Relaxed point defects in CsTh2LaO6 (P21/m)

Each is one defect in a periodic cell, named by the atoms that it adds and removes. Nearby atoms may have rearranged, and its site needn't be the most stable one. Unless it was free, the lattice is the bulk crystal's, which may come from another functional.

Ba in place of one La atom (BaCs8La7O48Th16, charge -1), loosely relaxed in r2SCAN:
80
Lattice="6.7762 -7.793 0.0124 6.7762 7.793 0.0124 -0.0211 0 13.2645" pbc="T T T"
Th 5.082 -4.871 0.027
Th 5.075 -0.968 0.048
Th 11.859 -0.983 0.039
Th 1.703 0.97 0.009
Th 5.075 2.91 0.044
O 7.334 -4.855 0.823
O 3.933 -2.937 0.804
O 10.709 -2.917 0.819
O 7.362 -0.966 0.812
O 3.947 0.973 0.769
O 10.736 0.97 0.82
O 7.361 2.907 0.811
O 7.335 6.795 0.822
O 8.419 -2.916 2.415
O 1.524 0.97 2.418
O 8.441 0.971 2.401
O 8.418 4.855 2.413
O 5.119 -4.871 2.491
O 5.199 -1.083 2.467
O 11.895 -0.982 2.503
O 5.198 3.026 2.468
La 3.918 -2.932 3.235
Th 7.37 -0.97 3.245
La 10.703 0.967 3.247
Th 7.371 2.913 3.244
Th 7.337 -4.859 3.267
La 10.693 -2.917 3.253
Th 7.336 6.799 3.267
Ba 3.931 0.969 3.426
O 6.355 -2.927 4.443
O 9.452 -0.966 4.423
O 9.453 2.911 4.418
O 6.359 4.868 4.446
O 6.313 -6.824 4.459
O 9.291 -4.697 4.54
O 2.512 -1.156 4.528
O 6.548 0.967 4.491
Cs 5.062 -4.868 6.593
Cs 5.048 -0.973 6.606
Cs 11.837 -0.984 6.608
Cs 5.046 2.918 6.608
Cs 8.467 -2.889 6.68
Cs 1.697 0.97 6.662
Cs 8.504 0.974 6.675
Cs 8.466 4.829 6.683
O 4.099 0.968 8.848
O 7.161 -4.882 8.872
O 4.112 -2.923 8.854
O 10.886 -2.932 8.868
O 7.146 -0.974 8.873
O 10.892 0.971 8.875
O 7.145 2.914 8.873
O 7.165 6.825 8.874
Th 6.183 -6.822 10.041
Th 6.173 -2.921 10.033
La 2.831 -0.974 10.037
La 9.613 -0.979 10.036
Th 6.172 0.97 10.032
La 2.827 2.912 10.033
La 9.611 2.92 10.034
Th 6.175 4.863 10.034
O 5.108 -4.872 10.848
O 8.402 -2.924 10.769
O 1.631 0.969 10.772
O 8.409 0.97 10.762
O 5.095 2.916 10.849
O 8.402 4.864 10.768
O 5.099 -0.975 10.852
O 11.886 -0.979 10.861
O 6.195 -6.823 12.441
O 6.185 -2.92 12.432
O 2.798 -0.987 12.442
O 9.593 -0.976 12.436
O 6.202 0.971 12.429
O 2.796 2.93 12.44
O 9.591 2.915 12.435
O 6.185 4.86 12.431
Th 8.46 0.969 13.242
Th 8.449 4.863 13.247
Th 8.448 -2.92 13.251

Ba in place of one La atom (BaCs8La7O48Th16, charge +1), loosely relaxed in r2SCAN:
80
Lattice="6.7762 -7.793 0.0124 6.7762 7.793 0.0124 -0.0211 0 13.2645" pbc="T T T"
Th 5.084 -0.953 0.01
O 7.317 -4.855 0.775
O 3.953 -2.912 0.753
O 7.359 -0.955 0.791
O 10.751 0.953 0.768
O 4.006 1.095 0.786
O 7.337 6.78 0.81
O 10.809 -3.089 0.92
O 7.14 2.901 0.957
O 5.067 -4.86 2.409
O 8.396 -2.914 2.37
O 5.178 -1.011 2.428
O 1.517 0.977 2.356
O 8.498 0.974 2.376
O 8.481 4.846 2.387
O 11.879 -0.993 2.47
Th 7.202 -4.87 3.131
La 3.96 -2.874 3.195
Th 7.344 -0.968 3.179
La 10.749 0.957 3.202
Th 7.34 6.798 3.193
La 10.626 -2.801 3.314
Th 7.532 2.904 3.274
Ba 3.9 0.989 3.416
O 6.284 4.729 4.169
O 6.274 -6.815 4.324
O 6.301 -2.915 4.308
O 9.491 -1.027 4.345
O 6.543 1.028 4.348
O 2.545 -1.063 4.431
O 9.468 2.915 4.419
O 9.056 -4.747 4.484
O 3.573 3.194 5.142
Cs 5.124 -4.882 6.581
Cs 11.929 -1.045 6.606
Cs 5.127 -0.937 6.595
Cs 8.483 -2.916 6.712
Cs 8.642 0.894 6.663
Cs 1.78 1.032 6.665
Cs 5.593 2.917 6.728
Cs 8.637 4.923 6.691
O 7.182 -4.878 8.849
O 4.132 -2.912 8.818
O 7.168 -0.962 8.83
O 4.144 0.94 8.823
O 10.921 0.947 8.833
O 7.19 6.808 8.831
O 10.924 -2.892 8.853
O 7.334 2.915 8.955
La 2.821 2.919 9.93
Th 6.201 -6.821 10.009
Th 6.187 -2.928 10.01
La 2.864 -0.959 10.015
La 9.655 -0.995 10.019
Th 6.23 0.936 9.984
La 9.605 2.913 10.021
Th 6.23 4.895 9.989
O 8.414 -2.918 10.734
O 1.647 0.97 10.734
O 5.115 2.915 10.745
O 5.109 -4.876 10.834
O 5.123 -0.977 10.833
O 11.913 -0.976 10.849
O 8.459 0.926 10.785
O 8.447 4.897 10.785
O 2.79 2.937 12.345
O 6.212 -6.839 12.422
O 6.207 -2.911 12.414
O 6.226 0.975 12.358
O 6.205 4.855 12.365
O 9.623 -1.032 12.477
O 2.815 -0.948 12.461
O 9.523 2.916 12.475
Th 5.046 2.905 13.054
Th 5.043 -4.871 13.219
Th 8.455 -2.94 13.213
Th 1.688 0.984 13.219
Th 8.464 0.952 13.226
Th 8.455 4.877 13.231
Th 11.854 -0.998 13.277

Ba in place of one La atom (BaCs8La7O48Th16, atomic moments summing to 0.9 μB), loosely relaxed in r2SCAN:
80
Lattice="6.7762 -7.793 0.0124 6.7762 7.793 0.0124 -0.0211 0 13.2645" pbc="T T T"
Th 5.081 -4.869 0.022
Th 5.078 -0.962 0.042
Th 11.855 -0.978 0.034
Th 1.708 0.974 0.002
Th 5.077 2.91 0.034
O 7.336 -4.857 0.826
O 3.937 -2.931 0.811
O 10.716 -2.925 0.825
O 7.365 -0.963 0.815
O 3.948 0.976 0.771
O 10.738 0.975 0.821
O 7.359 2.917 0.816
O 7.335 6.799 0.83
O 8.419 -2.921 2.415
O 1.532 0.97 2.426
O 8.443 0.975 2.401
O 8.424 4.869 2.423
O 5.12 -4.867 2.491
O 5.203 -1.077 2.478
O 11.888 -0.981 2.497
O 5.205 3.012 2.483
La 3.931 -2.937 3.229
La 10.695 -2.908 3.249
Th 7.378 -0.974 3.234
La 10.711 0.969 3.241
Th 7.384 2.918 3.237
Th 7.325 -4.856 3.258
Th 7.316 6.807 3.252
Ba 3.937 0.969 3.43
O 6.313 -6.824 4.445
O 6.36 -2.932 4.433
O 9.453 -0.967 4.407
O 9.455 2.919 4.412
O 6.354 4.89 4.427
O 9.297 -4.701 4.534
O 2.52 -1.14 4.531
O 6.555 0.977 4.488
Cs 5.057 -4.867 6.602
Cs 5.048 -0.986 6.619
Cs 11.83 -0.978 6.617
Cs 5.047 2.934 6.622
Cs 8.464 -2.887 6.694
Cs 1.689 0.979 6.689
Cs 8.507 0.975 6.69
Cs 8.462 4.835 6.695
O 4.105 0.97 8.849
O 7.165 -4.882 8.873
O 4.113 -2.919 8.861
O 10.887 -2.928 8.874
O 7.142 -0.969 8.873
O 10.894 0.977 8.878
O 7.15 2.919 8.869
O 7.166 6.829 8.873
Th 6.186 -6.817 10.041
Th 6.175 -2.922 10.035
La 2.83 -0.972 10.034
La 9.612 -0.973 10.039
Th 6.176 0.973 10.038
La 2.826 2.916 10.033
La 9.616 2.927 10.038
Th 6.176 4.87 10.035
O 8.401 -2.919 10.769
O 1.63 0.971 10.774
O 8.411 0.976 10.761
O 5.099 2.92 10.848
O 8.402 4.869 10.77
O 5.111 -4.87 10.853
O 5.1 -0.97 10.853
O 11.885 -0.974 10.861
O 6.199 -6.823 12.442
O 6.187 -2.914 12.437
O 2.798 -0.983 12.443
O 9.593 -0.974 12.439
O 6.205 0.974 12.433
O 2.798 2.931 12.438
O 9.592 2.924 12.438
O 6.186 4.865 12.432
Th 8.453 -2.918 13.246
Th 8.462 0.976 13.239
Th 8.452 4.865 13.245
